Relaxed structures: amorphous Ge34Se42Te24

A learned potential made each cell by melting and quenching, and DFT then relaxed it at 0 K.

A cell of the glass, with its volume free (Ge34Se42Te24), relaxed in r2SCAN+rVV10:
100
Lattice="14.6726 0 0 0 14.6726 0 0 0 14.6726" pbc="T T T"
Ge 10.139 3.485 0.013
Se 4.273 2.148 0.105
Te 6.697 8.708 0.189
Ge 4.31 4.533 0.344
Ge 14.017 0.446 0.381
Te 7.755 2.504 0.495
Ge 1.274 7.203 0.72
Ge 11.982 12.254 0.718
Te 9.776 13.896 0.716
Se 4.219 12.099 0.766
Se 1.564 14.307 0.777
Te 10.367 7.498 1.11
Se 7.923 10.79 1.095
Ge 3.171 10.101 1.569
Ge 2.688 1.479 1.77
Se 1.004 10.783 2.211
Ge 5.929 11.39 2.235
Te 11.22 3.657 2.39
Ge 7.36 4.294 2.364
Se 5.125 5.252 2.439
Se 12.865 0.355 2.495
Se 1.022 2.982 2.535
Ge 9.503 5.632 2.681
Se 1.054 6.897 3.067
Se 4.854 9.457 3.141
Se 12.551 9.032 3.293
Ge 0.241 9.045 3.622
Se 10.365 12.215 3.681
Ge 14.658 1.225 3.82
Te 4.041 0.861 3.906
Se 6.592 12.963 3.91
Se 8.279 9.225 4.647
Se 13.695 12.444 4.628
Te 7.297 3.061 4.677
Ge 8.363 11.586 4.703
Ge 11.977 10.832 4.755
Ge 1.874 14.612 5.015
Te 10.25 6.143 5.128
Ge 9.78 3.544 5.195
Se 2.541 12.354 5.302
Se 13.49 2.523 5.451
Se 0.754 9.165 5.949
Se 6.452 6.601 6.121
Ge 0.505 11.531 6.227
Ge 7.014 8.809 6.638
Se 5.19 10.326 6.648
Te 11.615 9.475 6.919
Se 8.545 12.473 6.998
Te 12.891 5.645 7.174
Se 1.586 0.485 7.345
Ge 14.001 1.203 7.348
Se 2.189 3.518 7.407
Te 9.788 2.469 7.587
Se 5.112 14.249 7.641
Te 2.7 6.026 7.692
Ge 6.198 12.134 7.789
Se 5.874 3.41 7.922
Ge 5.276 5.659 8.007
Te 12.346 13.955 7.975
Ge 9.74 10.646 8.262
Ge 11.582 4.023 8.62
Se 8.186 8.916 8.713
Te 14.378 12.127 8.663
Ge 3.852 2.384 8.852
Se 2.196 10.464 8.944
Ge 14.671 6.618 9.164
Te 13.468 2.432 9.708
Ge 3.493 8.434 9.88
Ge 5.169 13.996 10.036
Se 6.042 6.552 10.098
Se 6.349 11.882 10.099
Se 10.549 5.112 10.413
Se 0.089 4.503 10.546
Te 10.895 11.233 10.477
Te 12.716 7.97 10.793
Te 9.306 14.51 10.851
Se 3.511 3.609 11.037
Ge 2.55 11.225 11.146
Te 7.714 3.036 11.232
Ge 6.863 0.61 11.33
Te 2.92 13.828 11.334
Ge 5.591 4.562 11.399
Se 1.804 7.106 11.351
Se 4.296 9.816 11.803
Ge 12.427 5.533 12.049
Ge 0.156 8.586 12.224
Te 7.875 8.846 12.336
Se 0.566 10.923 12.469
Ge 9.402 10.947 12.639
Se 11.367 2.155 13.103
Ge 8.731 13.322 13.144
Se 6.453 14.015 13.341
Se 5.798 5.626 13.536
Te 9.821 5.967 13.568
Se 13.196 13.512 13.58
Se 11.299 10.354 13.91
Te 13.674 2.813 13.956
Se 13.926 7.855 14.35
Te 1.827 4.888 14.413
Se 3.118 8.414 14.588

A cell of the glass, with its volume free (Ge34Se42Te24), relaxed in r2SCAN+rVV10:
100
Lattice="14.7143 0 0 0 14.7143 0 0 0 14.7143" pbc="T T T"
Te 3.121 7.269 0.173
Te 10.108 4.992 0.295
Se 1.044 10.473 0.771
Se 7.171 13.794 0.85
Te 7.272 6.999 0.886
Se 2.337 14.221 1.073
Ge 6.1 1.168 1.434
Ge 0.198 12.717 1.524
Te 12.014 0.796 1.733
Ge 7.007 3.498 1.816
Ge 5.027 8.066 1.772
Ge 0.751 1.47 1.906
Te 13.881 4.431 2.051
Se 8.691 9.955 2.101
Te 4.839 10.697 2.08
Ge 10.839 13.244 2.183
Se 2.647 3.21 2.36
Se 11.783 7.601 2.395
Te 12.481 11.248 2.552
Ge 2.337 10.297 2.737
Se 4.956 0.249 3.368
Ge 9.851 8.371 3.5
Ge 12.135 5.556 3.617
Te 8.629 2.563 3.787
Ge 1.098 4.818 3.901
Se 9.194 13.487 3.921
Se 1.533 12.209 4.018
Te 4.636 7.089 4.119
Ge 8.706 11.176 4.146
Ge 3.504 1.924 4.163
Se 8.391 6.618 4.158
Te 2.036 8.074 4.18
Ge 9.898 4.696 4.452
Ge 13.971 11.606 4.697
Se 12.215 2.284 4.948
Se 1.57 0.814 5.121
Se 6.659 10.67 5.247
Se 10.397 9.932 5.305
Te 13.781 9.122 5.436
Se 4.264 3.688 5.576
Se 13.365 5.953 5.594
Ge 14.22 3.552 5.656
Se 13.107 13.449 5.953
Se 4.51 13.025 6.127
Se 10.03 4.706 6.872
Ge 2.681 14.389 6.895
Se 6.768 1.211 7.132
Ge 11.581 2.901 7.151
Ge 4.826 2.506 7.538
Ge 7.511 10.25 7.455
Ge 5.985 13.807 7.8
Te 9.328 8.483 7.879
Se 1.641 12.532 7.943
Ge 14.299 9.198 7.993
Te 8.387 12.737 7.996
Se 13.718 3.294 8.053
Ge 14.036 12.907 8.085
Se 1.946 9.258 8.399
Se 3.113 1.284 8.623
Se 5.492 9.773 8.588
Te 10.052 1.425 8.675
Se 1.783 5.406 8.781
Se 5.708 4.14 8.991
Te 13.061 7.167 9.024
Se 13.074 10.945 9.011
Se 13.926 14.634 9.693
Ge 2.036 7.473 9.939
Se 4.936 13.51 9.903
Te 7.785 7.313 9.985
Ge 3.721 4.854 10.059
Ge 11.66 0.194 10.292
Ge 5.518 11.268 10.456
Se 4.367 7.166 10.637
Te 9.238 5.121 10.671
Ge 8.546 13.069 10.76
Se 10.896 12.707 10.873
Ge 13.542 7.69 11.528
Se 7.623 11.073 11.592
Se 7.739 0.271 11.806
Se 3.896 10.496 11.908
Se 2.506 14.028 11.905
Se 1.122 7.862 12.055
Te 2.879 3.77 12.212
Te 11.744 1.643 12.417
Se 12.885 5.638 12.522
Te 10.102 8.732 12.571
Ge 10.57 6.149 12.685
Te 12.651 9.602 13.002
Ge 4.919 6.571 13.114
Te 5.507 3.969 13.204
Se 6.809 8.041 13.321
Ge 3.779 12.477 13.44
Ge 6.047 13.887 13.403
Se 14.069 13.129 13.589
Ge 1.232 14.712 13.733
Se 4.826 1.211 14.058
Ge 12.098 14.416 14.097
Se 0.426 2.152 14.206
Te 8.5 2.883 14.321
Te 10.297 12.544 14.408

A cell of the glass, with its volume free (Ge34Se42Te24), relaxed in r2SCAN+rVV10:
100
Lattice="14.6476 0 0 0 14.6476 0 0 0 14.6476" pbc="T T T"
Te 13.296 0.575 0.311
Ge 10.82 14.019 0.34
Te 7.213 13.349 0.376
Ge 9.882 4.929 0.51
Se 9.883 7.287 0.46
Ge 6.259 4.796 0.576
Se 1.941 10.488 0.694
Se 12.139 4.443 1.184
Ge 2.165 5.288 1.2
Se 9.602 1.272 1.262
Ge 0.646 8.625 1.314
Ge 12.908 11.436 1.323
Ge 11.733 2.207 1.835
Se 10.685 12.182 1.816
Ge 3.667 2.301 2.404
Te 8.361 4.121 2.379
Te 12.976 9.093 2.434
Te 5.357 9.279 2.427
Se 14.362 12.994 2.39
Te 4.468 4.764 2.717
Se 2.037 7.329 2.655
Ge 5.971 13.574 2.663
Ge 3.113 10.556 2.801
Se 1.527 1.891 3.305
Te 3.562 13.019 3.344
Te 5.78 1.333 3.612
Se 12.433 1.728 4.051
Se 7.618 12.606 4.09
Se 14.249 5.458 4.227
Ge 6.847 10.365 4.251
Se 8.82 9.019 4.455
Ge 13.917 11.95 4.569
Te 1.41 10.127 4.804
Ge 1.938 4.721 4.87
Ge 12.763 3.888 5.088
Ge 2.437 0.919 5.407
Te 8.261 1.62 5.708
Se 6.847 6.111 5.655
Te 10.503 4.965 5.862
Te 0.27 14.027 6.043
Te 2.734 7.004 6.215
Ge 7.58 8.245 6.355
Se 5.892 9.923 6.402
Te 12.308 8.913 6.628
Ge 2.28 12.143 6.579
Te 10.661 0.762 6.836
Te 4.698 3.267 6.784
Se 9.425 11.756 6.854
Ge 4.866 5.874 6.989
Se 13.527 3.086 7.232
Te 1.812 3.171 7.216
Se 6.154 13.788 7.644
Ge 12.054 4.919 7.947
Ge 7.019 1.651 8.135
Ge 10.302 9.876 8.053
Se 0.912 10.873 8.247
Se 8.782 8.083 8.407
Te 13.185 7.198 8.546
Ge 8.245 12.835 8.617
Se 5.227 7.204 8.94
Se 2.602 14.466 8.891
Te 9.537 0.395 9.32
Se 4.467 11.147 9.436
Se 8.054 4.616 9.569
Ge 4.673 13.488 9.566
Ge 1.031 12.724 9.651
Te 13.415 13.939 9.825
Se 11.523 3.683 9.977
Se 11.399 10.704 10.03
Se 7.61 11.396 10.392
Ge 6.223 5.794 10.547
Se 4.742 3.997 11.023
Se 1.142 5.618 11.008
Se 14.101 9.271 11.048
Ge 9.849 4.945 11.104
Te 0.144 1.306 11.175
Se 5.72 0.051 11.347
Se 10.704 7.145 11.266
Se 3.211 8.508 11.408
Ge 9.69 11.454 11.521
Ge 3.428 10.847 11.551
Ge 1.024 7.822 11.915
Se 1.68 12.342 11.912
Ge 2.987 4.864 12.375
Te 6.636 7.554 12.449
Te 10.134 13.866 12.452
Te 12.77 2.233 12.735
Ge 9.154 7.863 12.918
Se 9.15 3.866 13.101
Ge 12.681 9.063 13.163
Se 5.031 11.125 13.257
Se 2.053 2.922 13.36
Ge 5.222 13.469 13.357
Se 9.398 10.173 13.485
Se 13.486 11.358 13.709
Se 3.653 6.315 14.083
Se 14.607 7.317 14.057
Se 6.051 2.498 14.188
Se 3.275 14.284 14.392
Ge 3.855 1.937 14.641

A cell of the glass, with its volume free (Ge34Se42Te24), relaxed in r2SCAN+rVV10:
100
Lattice="14.6987 0 0 0 14.6987 0 0 0 14.6987" pbc="T T T"
Se 5.676 6.525 0.29
Ge 14.08 11.595 0.462
Se 1.782 7.235 1.017
Se 5.527 10.175 1.019
Te 12.69 9.26 1.079
Ge 12.302 3.458 1.18
Se 9.509 11.758 1.292
Ge 1.263 2.947 1.423
Se 12.902 5.78 1.37
Se 8.814 7.987 1.608
Ge 2.846 1.068 1.806
Ge 7.8 10.127 1.777
Se 13.897 1.914 2.027
Te 12.491 13.229 1.97
Se 1.252 11.032 2.116
Ge 0.41 8.874 2.157
Se 7.037 14.321 2.206
Te 10.228 2.819 2.591
Se 4.699 2.377 2.666
Se 1.738 4.565 3.165
Ge 8.604 12.856 3.222
Se 1.744 14.512 3.471
Ge 6.025 0.854 3.963
Se 11.19 9.747 3.97
Ge 12.055 12 4.187
Te 7.126 10.814 4.262
Se 7.661 2.473 4.545
Te 4.793 6.335 4.486
Te 14.538 7.854 4.48
Ge 0.015 3.283 4.588
Se 12.819 4.88 4.804
Ge 11.358 3.065 4.974
Ge 3.504 3.773 4.964
Te 10.2 13.648 5.148
Te 2.885 10.501 5.246
Ge 2.859 1.067 5.308
Ge 9.315 9.755 5.371
Se 8.839 7.448 5.494
Se 13.878 12.044 5.747
Se 4.961 14.42 5.685
Te 12.9 1.084 5.9
Ge 0.403 9.97 5.872
Se 1.271 4.078 6.734
Ge 7.652 2.697 6.896
Ge 5.32 6.135 6.943
Te 9.894 4.039 6.963
Se 1.621 0.179 7.244
Se 11.979 7.4 7.2
Ge 7.3 7.572 7.343
Ge 4.064 9.579 7.434
Se 6.432 9.802 7.416
Se 9.842 10.755 7.444
Ge 0.19 2.073 7.482
Te 5.408 3.658 7.828
Se 7.745 0.583 7.984
Se 0.551 9.488 8.231
Te 3.533 7.266 8.483
Ge 10.396 8.672 8.45
Se 3.687 11.685 8.504
Ge 13.418 8.141 8.936
Te 11.457 14.569 9.173
Se 8.619 7.413 9.345
Te 0.412 13.25 9.602
Ge 9.278 1.167 9.732
Se 14.18 2.352 9.75
Se 7.402 11.84 9.944
Te 9.492 3.741 10.173
Se 11.839 9.513 10.166
Te 14.125 6.163 10.445
Ge 5.057 12.124 10.383
Te 4.567 14.653 10.593
Te 1.792 2.513 10.739
Ge 2.029 14.606 11.145
Se 6.24 5.481 11.194
Se 13.797 12.256 11.587
Ge 11.897 13.739 11.613
Se 8.394 0.633 11.841
Ge 8.287 12.984 11.82
Se 4.224 10.658 12.096
Se 2.872 6.583 12.222
Ge 7.938 4.239 12.288
Se 10.383 12.023 12.335
Ge 14.224 7.594 12.613
Se 7.734 9.092 12.625
Se 0.93 9.467 12.67
Ge 4.775 5.508 13.037
Te 11.95 8.763 13.071
Te 13.025 0.698 13.302
Te 11.558 3.048 13.417
Se 9.377 5.857 13.361
Ge 6.133 10.622 13.485
Te 1.498 13.468 13.499
Se 4.422 3.197 13.571
Ge 2.971 8.541 13.714
Se 6.87 12.852 13.68
Se 1.021 3.948 13.973
Te 6.843 2.842 14.243
Ge 7.768 7.357 14.264
Ge 0.007 6.026 14.531
Te 3.869 14.332 14.626

A cell of the glass, with its volume free (Ge34Se42Te24), relaxed in r2SCAN+rVV10:
100
Lattice="14.6505 0 0 0 14.6505 0 0 0 14.6505" pbc="T T T"
Se 7.263 5.011 0.05
Te 10.763 7.14 0.309
Se 13.203 11.513 0.344
Te 2.415 11.626 0.304
Ge 9.624 4.816 0.391
Se 13.747 4.352 0.78
Ge 4.869 12.324 0.757
Ge 0.839 5.94 1.008
Se 8.167 1.472 1.099
Ge 2.409 9.16 1.23
Se 9.721 13.003 1.242
Te 14.565 8.361 1.304
Se 1.426 1.983 1.837
Te 6.539 10.693 2.05
Ge 9.467 3.128 2.221
Se 5.08 14.139 2.372
Se 11.465 1.874 2.73
Te 8.38 7.558 2.74
Se 2.328 5.629 2.852
Ge 10.558 14.348 2.993
Te 5.876 6.564 3.334
Te 1.046 14.577 3.282
Ge 1.785 3.478 3.645
Se 11.619 9.227 3.62
Se 2.848 9.452 3.622
Ge 5.143 9.028 3.653
Se 12.463 13.187 3.804
Ge 3.484 0.18 4.235
Se 8.262 3.792 4.195
Se 11.623 5.52 4.224
Ge 6.242 12.624 4.151
Se 8.646 14.571 4.434
Ge 9.322 5.901 4.545
Se 14.456 3.625 4.994
Ge 11.874 11.173 4.961
Te 3.845 2.822 5.055
Se 0.011 7.6 5.218
Ge 12.28 7.561 5.226
Se 6.259 10.011 5.513
Se 3.522 12.999 5.905
Se 9.773 11.36 6.059
Ge 0.629 5.48 6.213
Te 14.093 11.171 6.235
Ge 9.788 13.705 6.366
Te 3.21 5.529 6.489
Se 11.928 0.2 6.61
Se 8.719 6.948 6.565
Se 0.955 0.938 7.177
Se 2.643 10.243 7.414
Te 11.056 7.731 7.528
Ge 4.957 10.149 7.528
Ge 3.009 14.582 7.679
Ge 13.432 13.129 8.009
Ge 2.78 7.791 8.088
Se 4.79 1.359 8.238
Te 7.497 3.369 8.196
Te 10.198 3.776 8.183
Se 8.675 14.577 8.245
Se 14.136 5.435 8.328
Se 5.403 7.966 8.433
Te 6.235 12.268 8.389
Ge 10.667 1.233 8.498
Te 14.1 8.026 8.551
Se 11.517 11.902 9.017
Ge 0.45 0.481 9.601
Te 7.963 10.918 10.016
Te 2.719 13.403 9.993
Ge 5.123 0.048 10.405
Te 0.902 3.005 10.358
Se 2.454 7.285 10.469
Se 11.715 0.985 10.61
Ge 7.018 4.025 10.668
Te 4.461 4.276 10.927
Ge 4.678 8.124 10.855
Ge 11.771 13.263 10.872
Se 8.029 6.12 11.012
Ge 13.735 8.051 11.21
Se 4.188 10.403 11.36
Se 14.089 12.805 11.534
Se 13.629 5.734 11.737
Se 11.859 9.346 11.921
Se 7.824 2.14 11.957
Ge 4.093 1.854 12.052
Se 0.833 9.404 12.149
Ge 6.378 10.847 12.086
Ge 6.207 6.859 12.491
Se 10.25 12.508 12.507
Ge 13.601 10.732 12.763
Te 1.458 1.99 12.856
Te 6.1 13.192 13.232
Se 10.83 3.748 13.286
Te 7.61 9.005 13.415
Te 2.285 5.797 13.534
Ge 12.41 5.464 13.777
Ge 0.142 14.097 13.76
Se 12.631 0.587 14.117
Ge 6.989 2.727 14.113
Se 4.747 2.093 14.38
Ge 11.539 13.175 14.386
Te 4.136 7.566 14.535

A cell of the glass, with its volume free (Ge34Se42Te24), relaxed in r2SCAN+rVV10:
100
Lattice="14.6669 0 0 0 14.6669 0 0 0 14.6669" pbc="T T T"
Te 11.079 10.626 0.151
Ge 1.871 9.163 0.432
Se 7.319 9.662 0.442
Ge 12.847 0.394 0.548
Se 0.263 1.618 0.459
Ge 9.867 3.164 0.571
Se 13.505 6.975 0.675
Ge 11.464 8.186 0.938
Se 3.834 10.347 1.034
Se 2.111 6.886 1.1
Ge 3.412 14.664 1.091
Se 5.958 6.031 1.212
Ge 0.462 12.36 1.288
Te 5.806 13.383 1.254
Ge 8.1 0.348 1.682
Se 11.666 1.976 1.84
Se 0.18 10.071 1.847
Se 12.992 13.164 1.964
Te 4.354 1.992 2.477
Se 2.124 13.396 2.647
Se 9.354 13.349 2.7
Te 2.293 3.731 2.753
Se 10.91 8.674 3.229
Se 8.125 2.053 3.27
Ge 10.08 0.616 4.146
Te 6.839 8.662 4.17
Se 7.414 6.152 4.289
Te 0.052 7.319 4.265
Se 2.845 10.157 4.524
Te 13.725 1.999 4.826
Ge 12.194 7.517 4.895
Se 14.004 11.422 5.098
Se 6.013 11.845 5.251
Te 1.566 3.132 5.374
Se 11.244 5.413 5.524
Ge 0.752 9.559 5.485
Se 5.098 3.014 5.636
Se 3.274 6.581 5.595
Se 10.419 11.931 5.657
Ge 5.886 0.527 5.78
Te 2.634 14.182 5.887
Ge 3.701 11.813 6.002
Ge 8.98 6.033 6.089
Se 8.552 0.349 6.367
Ge 6.596 8.481 6.724
Ge 12.303 10.926 6.679
Te 13.661 0.211 6.907
Se 12.033 8.599 7.007
Ge 5.064 6.607 7.184
Se 8.424 4.027 7.261
Ge 6.003 4.285 7.358
Ge 6.268 10.823 7.409
Ge 9.303 13.061 7.416
Ge 2.004 7.057 7.553
Se 8.747 7.898 7.552
Te 0.109 5.269 7.786
Se 0.992 9.241 7.806
Ge 11.585 1.475 7.982
Se 5.804 0.1 8.21
Ge 3.482 0.255 8.257
Se 4.041 11.04 8.253
Te 2.537 2.664 8.58
Se 7.95 11.719 8.836
Te 12.839 11.757 9.08
Se 3.75 7.052 9.157
Te 10.959 13.814 9.403
Te 5.104 3.635 9.738
Se 13.744 6.516 9.731
Se 12.839 2.565 9.936
Te 9.997 5.634 10.194
Te 2.543 13.455 10.196
Te 8.912 1.753 10.644
Ge 7.615 4.128 10.641
Ge 10.914 3.287 11.12
Te 1.755 1.19 11.44
Se 8.745 8.949 11.516
Te 0.228 5.34 11.751
Se 12.298 8.517 11.907
Te 5.341 0.78 12.238
Ge 10.303 7.292 12.244
Se 5.168 11.436 12.222
Ge 13.618 2.043 12.536
Te 1.128 9.321 12.627
Se 4.666 7.744 12.764
Se 7.461 4.385 13.035
Te 8.872 12.888 12.989
Se 12.274 14.627 12.983
Ge 14.058 7.42 13.066
Se 11.632 3.698 13.328
Ge 6.304 13.299 13.277
Te 3.441 3.971 13.362
Ge 8.906 10.354 13.449
Se 0.88 12.629 13.657
Ge 7.139 6.856 13.807
Ge 1.745 0.164 13.859
Ge 5.256 9.786 13.912
Se 8.623 1.208 14.226
Ge 5.843 2.682 14.19
Ge 4.041 6.157 14.547
Se 9.89 6.639 14.536
